Relaxed point defects in Cu3InTe4 (I-42m)

Each is one defect in a periodic cell, named by the atoms that it adds and removes. Nearby atoms may have rearranged, and its site needn't be the most stable one. Unless it was free, the lattice is the bulk crystal's, which may come from another functional.

One Cu vacancy (Cu17In6Te24), relaxed in r2SCAN+rVV10:
47
Lattice="3.0192 -9.0575 -5.9202 3.0192 9.0575 -5.9202 12.0767 24.1534 0" pbc="T T T"
Te 10.684 10.68 -10.257
Te 16.804 22.844 -10.319
Cu 6.055 2.994 -8.934
Cu 9.057 6.037 -8.888
Cu 9.062 12.076 -8.882
Cu 15.124 24.135 -8.93
Cu 12.115 15.114 -8.83
Cu 15.071 18.082 -8.833
Te 4.421 -4.394 -7.534
Te 4.408 1.632 -7.525
Te 7.658 4.398 -7.534
Te 10.449 7.661 -7.506
Te 7.668 10.455 -7.503
Te 10.463 13.686 -7.501
Te 10.434 19.735 -7.534
Te 13.719 22.529 -7.534
Te 4.333 7.749 -7.423
Te 13.783 16.413 -7.425
In 6.024 6.075 -5.97
In 12.104 18.094 -5.965
In 6.025 -0.009 -5.926
Cu 3.024 3.018 -5.918
Cu 9.053 9.054 -5.908
In 5.995 12.048 -5.896
In 12.111 12.1 -5.854
Cu 9.061 15.097 -5.929
Cu 15.093 21.124 -5.925
In 12.093 24.15 -5.918
Te 4.332 10.378 -4.407
Te 4.389 -1.625 -4.313
Te 4.43 4.42 -4.336
Te 7.68 7.644 -4.306
Te 10.454 10.434 -4.304
Te 7.657 13.698 -4.341
Te 10.448 16.499 -4.334
Te 13.685 19.759 -4.319
Te 10.454 22.526 -4.323
Te 13.71 25.784 -4.311
Cu 3.002 6.067 -3.012
Cu 6.008 9.08 -3.015
Cu 9.052 12.078 -2.965
Cu 9.058 18.119 -2.956
Cu 2.988 -0.025 -2.911
Cu 12.102 21.17 -2.911
Te 4.647 7.43 -1.605
Te 10.679 19.516 -1.579
Cu 6.043 12.083 -0.008
